Relaxed point defects in Li3Ga3N4 (R3m)

Each is one defect in a periodic cell, named by the atoms that it adds and removes. Nearby atoms may have rearranged, and its site needn't be the most stable one. Unless it was free, the lattice is the bulk crystal's, which may come from another functional.

N in place of one Li atom (Ga27Li26N37, charge +3, atomic moments summing to 0.7 μB), loosely relaxed in r2SCAN:
90
Lattice="-9.7733 0 0 -4.8866 8.4639 0 -1.6289 -0.9404 -10.8491" pbc="T T T"
Ga -11.408 0.858 -10.469
Ga -14.733 6.618 -10.468
Ga -8.076 6.621 -10.464
Ga -8.142 0.941 -10.266
Ga -4.893 0.942 -10.268
Ga -13.036 3.758 -10.283
Ga -9.776 3.759 -10.28
Ga -6.517 3.752 -10.269
Ga -11.405 6.582 -10.279
Li -9.835 1.818 -8.755
Li -3.204 1.82 -8.755
Li -11.405 4.7 -8.838
Li -8.121 4.777 -8.757
Li -4.911 4.777 -8.755
Li -13.117 7.496 -8.751
Li -9.692 7.501 -8.755
Li -6.517 1.878 -8.71
N -11.403 0.478 -8.406
N -15.059 6.813 -8.406
N -7.751 6.811 -8.406
N -8.167 0.927 -8.323
N -4.866 0.928 -8.326
N -13.023 3.766 -8.323
N -9.783 3.768 -8.322
N -6.515 3.784 -8.327
N -11.401 6.571 -8.322
N -6.518 7.521 -8.313
Li -6.514 -0.014 -7.798
Li -8.156 2.829 -7.795
Li -4.875 2.828 -7.797
Li -9.67 0.061 -7.513
Li -3.365 0.061 -7.516
Li -11.403 3.046 -7.514
Li -12.837 5.527 -7.509
Li -9.959 5.534 -7.516
Li -6.517 5.516 -7.515
Li -8.023 1.009 -6.357
Li -5.003 1.008 -6.354
Li -6.514 3.622 -6.354
Li -11.41 0.931 -6.274
Li -13.157 3.683 -6.321
Li -9.647 3.694 -6.327
Li -14.672 6.577 -6.274
Li -8.146 6.58 -6.277
Li -11.393 6.728 -6.328
N -9.774 0.002 -5.322
N -6.507 0.022 -5.28
N -3.26 0.005 -5.333
N -11.405 2.813 -5.35
N -8.123 2.822 -5.281
N -4.898 2.817 -5.272
N -13.042 5.648 -5.349
N -6.514 5.642 -5.333
N -9.756 5.656 -5.338
Ga -9.76 1.892 -4.573
Ga -11.4 4.704 -4.597
Ga -13.015 7.529 -4.574
Ga -6.532 7.513 -4.563
Ga -6.514 1.881 -4.499
Ga -3.273 1.874 -4.544
Ga -8.131 4.695 -4.542
Ga -4.9 4.692 -4.545
Ga -9.773 7.538 -4.542
N -9.768 1.899 -2.649
N -6.515 1.883 -2.582
N -3.256 1.885 -2.614
N -11.4 4.705 -2.647
N -8.137 4.709 -2.611
N -4.882 4.708 -2.615
N -13.016 7.521 -2.649
N -9.765 7.532 -2.61
N -6.526 7.518 -2.645
Ga -9.77 0.004 -2.142
Ga -6.508 0.001 -2.005
Ga -3.256 0.009 -2.008
Ga -11.401 2.83 -2.028
Ga -8.139 2.832 -2.006
Ga -4.884 2.827 -1.991
Ga -13.023 5.642 -2.028
Ga -9.772 5.646 -2.007
Ga -6.509 5.64 -2.008
N -9.776 -0.002 -0.225
N -11.39 2.811 -0.055
N -9.778 5.641 -0.059
N -13.034 5.657 -0.054
N -8.167 2.808 -0.039
N -4.887 2.819 -0.047
N -6.516 5.661 -0.042
N -11.424 8.451 -0.039
N -8.128 8.454 -0.042

N in place of one Li atom (Ga27Li26N37, charge -1, atomic moments summing to 0.8 μB), loosely relaxed in r2SCAN:
90
Lattice="-9.7733 0 0 -4.8866 8.4639 0 -1.6289 -0.9404 -10.8491" pbc="T T T"
Ga -8.172 6.568 -10.566
Ga -11.452 0.941 -10.252
Ga -9.831 3.718 -10.296
Ga -14.681 6.534 -10.251
Ga -11.469 6.552 -10.297
Ga -8.179 0.918 -10.243
Ga -4.909 0.906 -10.227
Ga -13.042 3.751 -10.204
Ga -6.55 3.753 -10.228
Li -6.437 7.561 -8.823
Li -9.819 1.815 -8.721
Li -6.55 1.854 -8.677
Li -8.262 4.733 -8.739
N -8.01 6.649 -8.687
Li -9.799 7.386 -8.732
Li -13.108 7.512 -8.722
Li -3.265 1.859 -8.614
Li -11.326 4.744 -8.636
Li -4.905 4.701 -8.613
N -9.796 3.667 -8.423
N -11.498 6.609 -8.426
N -11.435 0.901 -8.3
N -8.182 0.917 -8.311
N -4.908 0.888 -8.304
N -13.032 3.757 -8.281
N -6.567 3.76 -8.304
N -14.705 6.569 -8.3
Li -6.57 -0.058 -7.705
Li -3.307 -0.136 -7.709
Li -8.217 2.798 -7.706
Li -4.925 2.797 -7.672
Li -6.659 5.664 -7.707
Li -9.8 -0.019 -7.61
Li -11.333 2.846 -7.595
Li -12.976 5.69 -7.598
N -8.682 6.267 -7.565
Li -9.446 4.534 -6.791
Li -10.57 6.467 -6.799
Li -11.491 0.924 -6.364
Li -8.132 0.944 -6.366
Li -4.899 0.881 -6.368
Li -13.056 3.747 -6.361
Li -6.57 3.779 -6.368
Li -14.717 6.508 -6.365
Li -8.16 6.57 -5.902
N -9.775 0 -5.313
N -6.518 0.012 -5.301
N -11.465 2.802 -5.291
N -8.136 2.814 -5.299
N -4.91 2.809 -5.295
N -13.078 5.597 -5.293
N -3.267 -0.003 -5.197
N -6.521 5.637 -5.197
N -9.791 5.632 -5.096
Ga -9.805 1.931 -4.628
Ga -6.523 1.876 -4.554
Ga -11.428 4.686 -4.585
Ga -13.003 7.469 -4.629
Ga -3.285 1.884 -4.535
Ga -8.176 4.628 -4.497
Ga -4.896 4.676 -4.535
Ga -9.853 7.53 -4.498
Ga -6.472 7.546 -4.509
N -9.802 1.888 -2.66
N -13.039 7.497 -2.661
N -6.533 1.874 -2.618
N -3.29 1.886 -2.605
N -11.444 4.681 -2.625
N -8.164 4.667 -2.588
N -4.899 4.673 -2.605
N -9.819 7.523 -2.588
N -6.523 7.521 -2.582
Ga -9.746 0.016 -2.041
Ga -6.559 -0.002 -1.989
Ga -3.308 0.01 -2.027
Ga -11.43 2.821 -1.984
Ga -8.171 2.789 -1.988
Ga -4.911 2.808 -1.957
Ga -13.048 5.621 -1.983
Ga -9.816 5.617 -2.014
Ga -6.53 5.597 -2.026
N -9.777 -0.004 -0.102
N -3.313 -0.009 -0.107
N -8.185 2.772 -0.068
N -9.819 5.614 -0.09
N -6.548 5.598 -0.104
N -11.465 8.451 -0.07
N -4.918 2.8 -0.027
N -1.664 2.805 -0.043
N -3.286 5.617 -0.043

N in place of one Ga atom (Ga26Li27N37, charge +2), loosely relaxed in r2SCAN:
90
Lattice="-9.7733 0 0 -4.8866 8.4639 0 -1.6289 -0.9404 -10.8491" pbc="T T T"
N -8.341 5.056 -10.842
N -9.571 7.196 -10.835
Ga -11.346 0.952 -10.301
Ga -13.054 3.751 -10.252
Ga -14.632 6.624 -10.299
Ga -8.129 0.947 -10.24
Ga -4.81 1.001 -10.237
Ga -9.893 3.745 -10.223
Ga -6.389 3.76 -10.236
N -8.633 6.295 -10.217
Ga -11.47 6.495 -10.222
N -8.334 6.462 -8.966
Li -6.624 7.479 -9.05
Li -8.135 4.582 -8.813
Li -9.851 7.577 -8.777
Li -9.772 1.868 -8.683
Li -6.519 1.867 -8.705
Li -3.225 1.888 -8.728
Li -11.444 4.68 -8.657
Li -4.865 4.728 -8.711
Li -13.046 7.526 -8.687
N -11.428 0.903 -8.346
N -8.149 0.936 -8.31
N -4.872 0.923 -8.33
N -13.044 3.757 -8.315
N -9.777 3.776 -8.307
N -6.52 3.772 -8.338
N -14.718 6.581 -8.346
N -11.393 6.572 -8.303
Li -9.846 -0.041 -7.769
Li -6.53 0.01 -7.656
Li -3.248 0.057 -7.689
Li -11.421 2.799 -7.656
Li -4.876 2.82 -7.7
Li -6.509 5.635 -7.744
Li -8.136 2.801 -7.647
Li -13.061 5.639 -7.648
Li -9.844 5.594 -7.639
Li -11.361 0.937 -6.368
Li -8.191 0.905 -6.369
Li -6.503 3.765 -6.353
Li -14.67 6.606 -6.374
Li -4.897 0.948 -6.347
Li -9.764 3.726 -6.335
Li -13.051 3.751 -6.342
Li -11.423 6.608 -6.333
Li -8.15 6.58 -6.133
N -9.753 0.017 -5.305
N -6.502 0.009 -5.303
N -3.249 -0.007 -5.325
N -11.398 2.819 -5.3
N -8.131 2.836 -5.305
N -4.879 2.831 -5.273
N -13.036 5.65 -5.298
N -9.758 5.657 -5.317
N -6.523 5.662 -5.32
Ga -11.41 4.699 -4.564
Ga -6.468 7.555 -4.569
Ga -9.759 1.889 -4.547
Ga -6.518 1.883 -4.549
Ga -3.247 1.875 -4.542
Ga -8.136 4.687 -4.533
Ga -4.889 4.717 -4.54
Ga -13.022 7.532 -4.549
Ga -9.784 7.542 -4.532
N -6.447 7.574 -2.654
N -9.74 1.926 -2.63
N -6.498 1.896 -2.613
N -3.239 1.85 -2.576
N -11.401 4.71 -2.631
N -8.117 4.745 -2.596
N -4.912 4.733 -2.572
N -12.98 7.538 -2.63
N -9.729 7.529 -2.595
Ga -3.176 -0.053 -2.023
Ga -9.702 0.047 -1.963
Ga -6.482 0.019 -1.992
Ga -11.372 2.829 -2.009
Ga -8.115 2.847 -1.995
Ga -4.876 2.824 -1.995
Ga -9.779 5.641 -2.002
Ga -13.018 5.671 -2.013
Ga -6.524 5.754 -2.024
N -6.418 0.018 -0.052
N -9.558 0.128 -0.115
N -11.374 2.825 -0.068
N -8.074 2.9 -0.055
N -9.82 5.619 -0.057
N -13.014 5.666 -0.072
N -4.855 2.824 -0.046

N in place of one Ga atom (Ga26Li27N37, charge -2, atomic moments summing to 1.5 μB), loosely relaxed in r2SCAN:
90
Lattice="-9.7733 0 0 -4.8866 8.4639 0 -1.6289 -0.9404 -10.8491" pbc="T T T"
Ga -11.359 0.908 -10.268
Ga -8.116 0.922 -10.278
Ga -4.867 0.907 -10.293
Ga -13.018 3.746 -10.273
Ga -6.494 3.745 -10.28
Ga -14.647 6.564 -10.318
Ga -11.376 6.568 -10.276
Ga -8.114 6.568 -10.275
Ga -9.73 3.736 -10.231
Li -4.869 4.701 -8.761
Li -13.021 7.498 -8.779
Li -9.736 1.8 -8.662
Li -6.48 1.859 -8.738
Li -3.231 1.862 -8.737
Li -11.413 4.707 -8.688
Li -8.058 4.722 -8.662
Li -9.741 7.506 -8.705
Li -6.465 7.492 -8.724
N -11.361 0.924 -8.351
N -4.863 0.929 -8.366
N -6.47 3.735 -8.351
N -14.624 6.56 -8.449
N -8.094 0.914 -8.348
N -9.738 3.744 -8.308
N -13.016 3.752 -8.341
N -11.382 6.574 -8.338
N -8.107 6.586 -8.318
Li -6.499 -0.031 -7.726
Li -3.201 0.017 -7.733
Li -11.382 2.811 -7.719
Li -8.105 2.806 -7.737
Li -4.853 2.827 -7.73
Li -9.742 5.631 -7.699
Li -13.149 5.724 -7.588
Li -9.698 -0.22 -7.52
Li -6.301 5.691 -7.511
Li -11.172 0.956 -6.406
Li -8.116 0.961 -6.393
Li -4.941 0.992 -6.43
Li -9.739 3.732 -6.35
Li -6.512 3.715 -6.395
Li -13.003 3.824 -6.421
Li -11.411 6.527 -6.408
Li -8.029 6.418 -6.348
N -3.148 0.488 -5.714
N -9.652 0.107 -5.396
N -6.544 5.451 -5.406
N -6.458 -0.032 -5.33
N -8.101 2.791 -5.309
N -4.866 2.836 -5.34
N -11.336 2.871 -5.32
N -12.969 5.609 -5.309
N -9.788 5.556 -5.31
N -8.199 7.896 -5.007
Ga -4.922 4.783 -4.674
Ga -13.12 7.508 -4.675
Ga -9.707 1.831 -4.563
Ga -6.481 1.862 -4.581
Ga -3.207 2.117 -4.584
Ga -11.38 4.679 -4.558
Ga -8.073 4.66 -4.564
Li -6.261 7.341 -4.599
Ga -9.969 7.317 -4.484
N -3.235 1.854 -2.677
N -4.873 4.692 -2.687
N -13.021 7.503 -2.686
N -9.747 1.879 -2.622
N -6.481 1.867 -2.646
N -11.375 4.674 -2.617
N -8.125 4.678 -2.617
N -9.801 7.471 -2.585
N -6.478 7.495 -2.586
Ga -3.197 -0.071 -2.07
Ga -13.025 5.626 -2.052
Ga -9.786 -0.037 -2.044
Ga -6.529 -0.017 -2.021
Ga -11.376 2.794 -2.005
Ga -8.114 2.805 -2.008
Ga -4.858 2.828 -2.036
Ga -9.746 5.595 -1.972
Ga -6.487 5.665 -2.024
N -9.754 -0.007 -0.093
N -11.375 2.798 -0.071
N -8.111 2.806 -0.07
N -4.86 2.804 -0.097
N -13.009 5.61 -0.113
N -6.493 5.615 -0.057
N -8.131 8.442 -0.092
N -11.372 8.454 -0.095
N -9.742 5.611 -0.042

N in place of one Ga atom (Ga26Li27N37, charge -4), loosely relaxed in r2SCAN:
90
Lattice="-9.7733 0 0 -4.8866 8.4639 0 -1.6289 -0.9404 -10.8491" pbc="T T T"
Ga -11.349 0.924 -10.28
Ga -8.11 0.924 -10.287
Ga -4.863 0.856 -10.326
Ga -13.022 3.734 -10.254
Ga -6.49 3.73 -10.285
Ga -14.645 6.553 -10.304
Ga -11.34 6.576 -10.302
Ga -8.143 6.587 -10.318
Ga -9.723 3.733 -10.228
Li -6.464 1.847 -8.752
Li -13.01 7.493 -8.78
Li -6.47 7.501 -8.758
Li -3.238 1.848 -8.736
Li -11.397 4.71 -8.675
Li -8.053 4.736 -8.68
Li -4.888 4.69 -8.71
Li -9.731 7.5 -8.689
Li -9.726 1.805 -8.649
N -11.347 0.937 -8.372
N -8.088 0.917 -8.356
N -4.861 0.914 -8.387
N -6.474 3.721 -8.355
N -14.628 6.554 -8.432
N -8.1 6.596 -8.352
N -13.021 3.744 -8.322
N -9.725 3.745 -8.307
N -11.375 6.573 -8.341
Li -6.492 -0.022 -7.703
Li -3.168 0.016 -7.707
Li -11.379 2.798 -7.684
Li -8.094 2.809 -7.726
Li -4.864 2.78 -7.672
Li -13.149 5.709 -7.577
Li -9.685 5.651 -7.63
Li -9.708 -0.227 -7.511
Li -6.376 5.749 -7.482
Li -4.81 0.848 -6.382
Li -11.176 0.898 -6.39
Li -8.111 0.954 -6.392
Li -6.52 3.748 -6.388
Li -13.014 3.79 -6.385
Li -11.416 6.523 -6.401
Li -9.739 3.745 -6.35
Li -7.998 6.821 -6.15
N -3.018 0.325 -5.742
N -6.537 -0.037 -5.366
N -9.636 0.124 -5.399
N -4.876 2.822 -5.357
N -6.544 5.509 -5.411
N -8.099 2.824 -5.322
N -11.309 2.879 -5.349
N -12.986 5.6 -5.306
N -9.825 5.563 -5.339
Ga -3.177 1.929 -4.71
Ga -4.939 4.781 -4.682
Ga -13.14 7.509 -4.681
Ga -9.706 1.855 -4.59
Ga -6.474 1.857 -4.623
Ga -11.389 4.661 -4.569
Ga -8.097 4.741 -4.605
Li -6.395 7.496 -4.605
Ga -10.036 7.34 -4.463
N -8.365 8.055 -4.513
N -6.479 1.845 -2.668
N -3.205 1.909 -2.731
N -4.866 4.674 -2.692
N -13.019 7.5 -2.683
N -9.729 1.879 -2.633
N -11.386 4.653 -2.622
N -8.13 4.694 -2.636
N -6.398 7.463 -2.554
N -9.895 7.388 -2.526
Ga -3.21 -0.101 -2.442
Ga -4.832 2.799 -2.079
Ga -13.023 5.62 -2.066
Ga -9.763 -0.037 -2.036
Ga -6.532 -0.035 -2.003
Ga -11.381 2.779 -2.027
Ga -8.098 2.818 -2.039
Ga -9.769 5.568 -1.953
Ga -6.472 5.652 -2.031
N -8.133 8.428 -0.176
N -9.734 0.002 -0.085
N -11.372 2.794 -0.079
N -8.097 2.812 -0.092
N -4.852 2.794 -0.121
N -13.007 5.604 -0.115
N -6.487 5.602 -0.06
N -11.381 8.453 -0.073
N -9.744 5.588 -0.016

N in place of one Ga atom (Ga26Li27N37, charge -6), loosely relaxed in r2SCAN:
90
Lattice="-9.7733 0 0 -4.8866 8.4639 0 -1.6289 -0.9404 -10.8491" pbc="T T T"
Ga -11.425 0.894 -10.366
Ga -4.918 0.949 -10.288
Ga -8.17 0.961 -10.278
Ga -13.034 3.74 -10.269
Ga -6.558 3.749 -10.267
Ga -9.8 3.769 -10.267
Ga -14.721 6.617 -10.344
Ga -8.132 6.617 -10.31
Ga -11.403 6.593 -10.225
Li -9.818 1.882 -8.753
Li -3.263 1.857 -8.782
Li -4.918 4.719 -8.764
Li -6.542 7.541 -8.755
Li -6.547 1.893 -8.684
Li -8.149 4.726 -8.691
Li -13.1 7.547 -8.7
Li -9.725 7.572 -8.663
Li -11.434 4.678 -8.593
N -11.424 0.959 -8.486
N -8.177 0.971 -8.36
N -4.905 0.981 -8.366
N -13.052 3.739 -8.354
N -14.699 6.608 -8.4
N -9.789 3.767 -8.329
N -6.541 3.759 -8.342
N -11.415 6.597 -8.315
N -8.132 6.603 -8.341
Li -6.541 0.039 -7.674
Li -4.888 2.839 -7.69
Li -9.952 0.073 -7.59
Li -8.193 2.812 -7.629
Li -13.161 5.654 -7.636
Li -9.733 5.698 -7.637
Li -6.476 5.679 -7.611
Li -3.09 0.117 -7.475
Li -11.429 2.639 -7.529
Li -4.913 0.946 -6.398
Li -13.032 3.746 -6.374
Li -6.534 3.762 -6.39
Li -9.846 3.857 -6.359
Li -11.488 6.601 -6.404
Li -8.228 0.841 -6.323
Li -8.038 6.692 -6.276
Li -14.714 6.821 -6.038
N -6.51 0.15 -5.553
N -9.98 0.295 -5.597
N -13.168 5.497 -5.626
N -9.693 5.648 -5.452
N -3.459 0.033 -5.368
N -8.181 2.865 -5.353
N -6.539 5.547 -5.442
N -4.924 2.824 -5.349
N -11.485 3.015 -5.3
Ga -3.241 1.815 -4.703
Ga -6.555 1.88 -4.679
Ga -9.922 1.981 -4.738
Ga -4.93 4.745 -4.708
Ga -8.114 4.753 -4.666
Ga -11.482 4.955 -4.575
Ga -9.887 7.531 -4.639
Li -6.551 7.663 -4.582
Ga -12.571 7.249 -4.356
N -14.288 8.003 -4.419
N -9.802 1.943 -2.743
N -6.536 1.866 -2.69
N -3.286 1.883 -2.69
N -8.169 4.719 -2.679
N -4.891 4.718 -2.684
N -11.409 4.662 -2.58
N -9.767 7.542 -2.622
Ga -9.776 -0.076 -2.457
N -6.616 7.51 -2.542
N -12.938 7.462 -2.298
Ga -11.421 2.794 -2.073
Ga -8.179 2.828 -2.102
Ga -4.904 2.833 -2.092
Ga -6.537 5.69 -2.062
Ga -6.479 -0.005 -1.959
Ga -3.258 -0.002 -2.034
Ga -13.02 5.6 -1.953
Ga -9.799 5.661 -2.044
N -0.035 0.001 -0.173
N -8.158 2.841 -0.14
N -4.917 2.829 -0.119
N -1.663 2.814 -0.117
N -6.543 5.63 -0.07
N -9.789 5.655 -0.076
N -6.491 0.032 -0.021
N -3.292 0.018 -0.046
N -3.286 5.591 -0.015

N in place of one Ga atom (Ga26Li27N37, charge +1, atomic moments summing to 0.8 μB), loosely relaxed in r2SCAN:
90
Lattice="-9.7733 0 0 -4.8866 8.4639 0 -1.6289 -0.9404 -10.8491" pbc="T T T"
N -8.317 4.999 -10.807
N -9.608 7.221 -10.806
Ga -11.341 0.966 -10.302
Ga -14.61 6.623 -10.301
Ga -8.133 0.947 -10.245
Ga -4.815 0.962 -10.244
Ga -13.063 3.743 -10.246
Ga -9.865 3.775 -10.219
Ga -6.458 3.813 -10.243
N -8.501 6.374 -10.199
Ga -11.435 6.497 -10.218
Li -6.623 7.467 -9.087
N -8.29 6.495 -8.854
Li -8.172 4.609 -8.781
Li -9.86 7.543 -8.781
Li -9.777 1.874 -8.685
Li -6.519 1.878 -8.726
Li -3.241 1.875 -8.71
Li -4.881 4.718 -8.705
Li -13.038 7.522 -8.686
Li -11.455 4.67 -8.644
N -11.428 0.902 -8.355
N -14.707 6.58 -8.354
N -8.15 0.938 -8.315
N -4.882 0.912 -8.333
N -13.06 3.745 -8.308
N -9.794 3.763 -8.29
N -6.537 3.78 -8.333
N -11.411 6.565 -8.289
Li -9.848 -0.043 -7.787
Li -3.247 -0.035 -7.804
Li -6.549 5.674 -7.826
Li -6.527 0.008 -7.664
Li -11.422 2.791 -7.664
Li -8.142 2.806 -7.659
Li -4.897 2.813 -7.705
Li -13.066 5.642 -7.66
Li -9.824 5.613 -7.703
Li -11.401 0.914 -6.387
Li -8.194 0.909 -6.379
Li -4.86 0.925 -6.367
Li -6.511 3.8 -6.368
Li -14.691 6.592 -6.389
Li -13.057 3.746 -6.348
Li -9.773 3.75 -6.343
Li -11.408 6.59 -6.343
Li -8.157 6.571 -6.198
N -9.76 0.011 -5.301
N -6.498 0.007 -5.303
N -3.247 -0.013 -5.311
N -11.406 2.817 -5.297
N -8.133 2.839 -5.302
N -4.877 2.83 -5.272
N -13.04 5.645 -5.297
N -9.759 5.654 -5.301
N -6.524 5.664 -5.308
Ga -9.765 1.89 -4.556
Ga -6.513 1.884 -4.556
Ga -11.413 4.697 -4.558
Ga -13.02 7.527 -4.557
Ga -3.25 1.871 -4.533
Ga -8.134 4.694 -4.523
Ga -4.892 4.715 -4.532
Ga -9.776 7.538 -4.525
Ga -6.479 7.546 -4.548
N -9.74 1.933 -2.638
N -6.495 1.896 -2.617
N -3.24 1.852 -2.571
N -11.396 4.71 -2.627
N -8.115 4.746 -2.588
N -4.907 4.738 -2.572
N -12.974 7.531 -2.64
N -9.726 7.53 -2.588
N -6.443 7.571 -2.627
Ga -3.172 -0.051 -1.971
Ga -6.481 0.019 -1.988
Ga -9.689 0.052 -1.97
Ga -11.373 2.829 -2.003
Ga -8.112 2.848 -1.987
Ga -4.876 2.831 -1.987
Ga -9.776 5.643 -1.984
Ga -13.015 5.669 -2.004
Ga -6.518 5.75 -1.971
N -6.404 0.015 -0.052
N -9.506 0.155 -0.134
N -11.379 2.818 -0.066
N -8.074 2.911 -0.052
N -13.02 5.665 -0.067
N -4.86 2.837 -0.042
N -9.83 5.611 -0.046

N in place of one Ga atom (Ga26Li27N37, charge -3, atomic moments summing to 0.7 μB), loosely relaxed in r2SCAN:
90
Lattice="-9.7733 0 0 -4.8866 8.4639 0 -1.6289 -0.9404 -10.8491" pbc="T T T"
Ga -11.355 0.92 -10.271
Ga -8.115 0.924 -10.282
Ga -4.866 0.876 -10.327
Ga -13.021 3.743 -10.263
Ga -6.491 3.738 -10.283
Ga -14.648 6.556 -10.308
Ga -11.353 6.574 -10.306
Ga -8.135 6.582 -10.312
Ga -9.727 3.732 -10.228
Li -6.471 1.853 -8.751
Li -13.017 7.493 -8.79
Li -3.237 1.859 -8.75
Li -11.402 4.712 -8.687
Li -8.055 4.734 -8.678
Li -4.882 4.698 -8.722
Li -9.738 7.499 -8.695
Li -6.472 7.499 -8.748
Li -9.733 1.802 -8.645
N -11.361 0.933 -8.353
N -8.092 0.915 -8.352
N -4.863 0.919 -8.39
N -6.472 3.728 -8.354
N -14.631 6.559 -8.437
N -11.376 6.575 -8.35
N -9.73 3.743 -8.308
N -13.02 3.75 -8.332
N -8.107 6.597 -8.34
Li -6.499 -0.031 -7.733
Li -3.2 0.02 -7.731
Li -11.381 2.807 -7.699
Li -8.095 2.808 -7.735
Li -4.859 2.801 -7.705
Li -9.701 5.637 -7.655
Li -13.151 5.723 -7.587
Li -9.708 -0.219 -7.524
Li -6.361 5.733 -7.502
Li -11.212 0.916 -6.38
Li -4.89 0.902 -6.421
Li -8.11 0.954 -6.394
Li -9.732 3.735 -6.356
Li -6.513 3.747 -6.394
Li -13.013 3.819 -6.41
Li -11.406 6.523 -6.414
Li -8.021 6.732 -6.217
N -3.129 0.352 -5.677
N -9.653 0.107 -5.395
N -4.86 2.827 -5.36
N -6.543 5.513 -5.405
N -6.479 -0.045 -5.336
N -8.092 2.805 -5.316
N -11.309 2.876 -5.347
N -9.805 5.544 -5.34
N -12.98 5.606 -5.308
Ga -3.17 2.025 -4.665
Ga -4.937 4.781 -4.675
Ga -13.125 7.512 -4.673
Ga -9.704 1.84 -4.585
Ga -6.467 1.861 -4.603
Ga -11.388 4.662 -4.573
Ga -8.076 4.707 -4.596
Li -6.283 7.403 -4.571
N -8.293 8.047 -4.56
Ga -9.989 7.285 -4.465
N -6.479 1.85 -2.655
N -3.212 1.895 -2.719
N -4.87 4.677 -2.687
N -13.014 7.499 -2.68
N -9.737 1.869 -2.636
N -11.38 4.663 -2.629
N -8.127 4.68 -2.632
N -6.408 7.463 -2.562
N -9.877 7.409 -2.548
Ga -3.201 -0.095 -2.317
Ga -4.839 2.808 -2.064
Ga -13.025 5.62 -2.06
Ga -9.769 -0.045 -2.033
Ga -6.531 -0.031 -2.005
Ga -11.373 2.786 -2.022
Ga -8.11 2.807 -2.028
Ga -9.756 5.572 -1.958
Ga -6.479 5.657 -2.027
N -8.132 8.437 -0.171
N -9.739 0.002 -0.083
N -11.373 2.799 -0.081
N -8.104 2.808 -0.083
N -4.859 2.8 -0.114
N -13.008 5.608 -0.114
N -6.49 5.603 -0.058
N -11.383 8.455 -0.078
N -9.744 5.594 -0.029

Li in place of one N atom (Ga27Li28N35, charge +2), loosely relaxed in r2SCAN:
90
Lattice="-9.7733 0 0 -4.8866 8.4639 0 -1.6289 -0.9404 -10.8491" pbc="T T T"
Ga -11.386 0.899 -10.305
Ga -8.145 0.899 -10.278
Ga -4.904 0.896 -10.302
Ga -13.036 3.726 -10.295
Ga -9.772 3.724 -10.286
Ga -6.524 3.727 -10.286
Ga -14.646 6.526 -10.307
Ga -11.416 6.53 -10.297
Ga -8.143 6.55 -10.294
Li -3.255 1.827 -8.962
Li -11.412 4.652 -8.765
Li -8.149 4.68 -8.78
Li -4.884 4.657 -8.765
Li -13.034 7.482 -8.756
Li -9.814 7.479 -8.817
Li -6.46 7.489 -8.83
Li -9.776 1.836 -8.732
Li -6.513 1.842 -8.734
N -11.459 0.894 -8.305
N -8.142 0.899 -8.342
N -4.826 0.892 -8.3
N -13.035 3.657 -8.308
N -9.752 3.754 -8.339
N -6.542 3.758 -8.342
N -14.673 6.535 -8.348
N -11.386 6.535 -8.342
Li -3.251 -0.141 -7.75
Li -6.53 -0.05 -7.768
Li -4.976 2.834 -7.751
Li -13.032 5.607 -7.766
Li -9.753 -0.052 -7.742
Li -11.327 2.826 -7.743
Li -8.143 2.787 -7.75
Li -9.896 5.54 -7.592
Li -6.412 5.554 -7.62
Li -3.296 1.842 -7.04
Li -8.136 0.898 -6.381
Li -9.73 3.663 -6.363
Li -6.559 3.683 -6.365
Li -13.034 3.916 -6.356
Li -14.61 6.57 -6.37
Li -11.466 6.588 -6.368
Li -11.241 0.8 -6.348
Li -5.057 0.775 -6.347
Li -8.148 6.509 -6.17
N -3.255 -0.033 -5.366
N -4.86 2.761 -5.356
N -9.753 -0.047 -5.296
N -6.527 -0.048 -5.289
N -11.412 2.764 -5.347
N -8.138 2.775 -5.3
N -13.028 5.617 -5.299
N -9.762 5.601 -5.328
N -6.518 5.601 -5.329
Ga -9.763 1.832 -4.552
Ga -6.514 1.835 -4.553
Ga -11.394 4.656 -4.571
Ga -4.889 4.655 -4.568
Ga -6.492 7.479 -4.556
Ga -3.252 1.837 -4.536
Ga -8.142 4.633 -4.542
Ga -13.03 7.481 -4.537
Ga -9.793 7.476 -4.547
N -9.77 1.847 -2.626
N -6.505 1.848 -2.627
N -3.256 1.838 -2.623
N -11.392 4.661 -2.638
N -8.14 4.662 -2.622
N -4.889 4.66 -2.636
N -13.027 7.484 -2.615
N -9.767 7.487 -2.627
N -6.511 7.489 -2.637
Ga -9.768 -0.036 -2.012
Ga -6.513 -0.032 -2.006
Ga -3.251 -0.044 -2.009
Ga -11.397 2.784 -2.015
Ga -8.136 2.782 -2.002
Ga -4.884 2.786 -2.001
Ga -13.028 5.599 -2.019
Ga -9.767 5.603 -2.008
Ga -6.513 5.611 -2.014
N -8.144 2.782 -0.058
N -4.886 2.785 -0.058
N -1.631 2.776 -0.074
N -9.782 5.594 -0.065
N -6.518 5.607 -0.074
N -3.256 5.59 -0.073
N -14.647 8.428 -0.07
N -11.401 8.422 -0.069
N -8.157 8.425 -0.068
